Relaxed structures: ZnSe/Hg0.375Zn0.625S0.5625Se0.4375 on ZnSe(001)

Each layer is strained to the substrate's lattice, and an alloy is one quasirandom cell.

Bulk Hg0.375Zn0.625S0.5625Se0.4375, strained in its (001) plane (6 Hg, 9 S, 7 Se and 10 Zn atoms), relaxed in r2SCAN+rVV10:
32
Lattice="7.9861 0 0 0 7.9861 0 0 0 11.4696" pbc="T T T"
Zn 3.963 0.083 0.641
Hg 7.92 7.975 0.6
Zn 4.021 3.92 0.707
Zn 7.958 3.967 0.658
S 1.986 3.944 1.838
S 2.088 0.07 1.96
S 5.993 3.958 2.035
Se 5.837 0.03 2.218
Zn 5.954 5.86 3.415
Hg 2.08 5.969 3.359
Zn 5.962 2.132 3.538
Hg 2.038 2.051 3.559
Se 7.905 5.973 4.85
S 7.866 2.07 4.862
S 4.114 2.155 5.015
Se 4.104 5.825 5.02
Hg 4.024 0.045 6.444
Hg 7.943 0.087 6.433
Zn 3.958 3.916 6.542
Hg 0.053 3.984 6.58
S 2.138 3.955 8.02
Se 5.867 3.959 8.047
Se 1.982 0.013 8.135
Se 6 0.007 8.202
Zn 1.987 5.877 9.388
Zn 5.964 2.03 9.529
Zn 2.031 2.081 9.459
Zn 6.019 5.926 9.466
S 0.008 2.145 10.681
S 0.016 5.818 10.688
S 3.994 2.022 10.802
Se 3.991 5.973 10.825

A superlattice of the two layers (9 Hg, 14 S, 34 Se and 39 Zn atoms), relaxed in r2SCAN:
96
Lattice="7.9861 0 0 0 7.9861 0 0 0 34.1444" pbc="T T T"
Zn 7.944 0.055 0.649
Zn 4.046 0.063 0.657
Zn 4.03 3.925 0.706
Zn 7.955 3.948 0.677
Se 2 0.029 2.018
Se 5.997 0.028 2.126
Se 1.994 3.98 2.055
Se 6.001 3.988 2.142
Zn 2 6.008 3.44
Zn 1.998 1.997 3.486
Zn 5.995 6.005 3.512
Zn 6 2.007 3.552
Se 0.023 2.006 4.928
Se 3.98 2.007 4.922
Se 0.023 6.005 4.894
Se 3.977 6.005 4.894
Zn 0.009 0.003 6.323
Zn 3.983 0.006 6.324
Zn 0.011 4.016 6.322
Zn 3.982 4.015 6.322
Se 1.993 0.011 7.738
Se 5.991 0.01 7.722
Se 1.995 4.011 7.745
Se 5.99 4.01 7.726
Zn 1.985 2.007 9.148
Zn 5.99 2.006 9.14
Zn 5.99 6.007 9.145
Zn 1.985 6.009 9.151
Se 3.987 1.994 10.547
Se 3.986 6.016 10.546
Se 7.981 2.002 10.568
Se 7.982 6.006 10.566
Zn 3.976 4.007 11.929
Zn 0.005 0.008 11.994
Zn 3.978 0.01 11.987
Zn -0.001 4.005 11.976
Se 5.959 4.005 13.34
Se 2.01 4.002 13.37
Se 1.996 7.985 13.427
Se 5.982 7.983 13.39
Zn 2.02 2.023 14.813
Zn 5.965 2.02 14.759
Zn 2.021 5.967 14.835
Zn 5.96 5.973 14.789
Se 7.959 2.113 16.139
Se 4.019 2.003 16.227
Se 7.961 5.862 16.169
Se 4.013 5.985 16.266
Zn 3.973 0.019 17.654
Hg 7.882 0.002 17.704
Zn 4.026 3.974 17.683
Zn 7.934 3.97 17.718
S 1.996 3.947 18.843
S 2.101 0.054 18.985
S 5.967 3.961 19.079
Se 5.796 0.019 19.293
Hg 2.083 5.958 20.393
Zn 5.949 5.85 20.481
Hg 2.053 2.044 20.569
Zn 5.947 2.128 20.594
S 7.878 2.059 21.889
Se 7.913 5.965 21.896
S 4.105 2.143 22.072
Se 4.093 5.814 22.077
Hg 4.018 0.031 23.508
Hg 7.941 0.085 23.48
Zn 3.959 3.906 23.591
Hg 0.058 3.97 23.619
S 2.141 3.944 25.071
Se 5.872 3.948 25.093
Se 1.977 0.002 25.201
Se 6.003 7.981 25.262
Zn 2 5.86 26.446
Zn 2.037 2.08 26.517
Zn 6.021 5.908 26.523
Zn 5.964 2.026 26.581
S 0.011 2.156 27.732
S 0.023 5.79 27.739
S 3.998 2.023 27.871
Se 3.997 5.955 27.899
Hg 7.951 7.966 29.068
Zn 3.968 0.077 29.171
Zn 7.958 3.959 29.207
Zn 4.025 3.91 29.271
S 1.98 3.927 30.411
S 2.083 0.062 30.481
S 6.009 3.949 30.609
Se 5.884 0.028 30.699
Zn 5.981 5.893 31.94
Hg 2.032 5.969 31.905
Hg 2.002 2.017 32.114
Zn 6.005 2.079 32.073
S 4.134 2.018 33.507
S 7.863 2.014 33.504
Se 4.113 5.964 33.505
Se 7.887 5.98 33.46
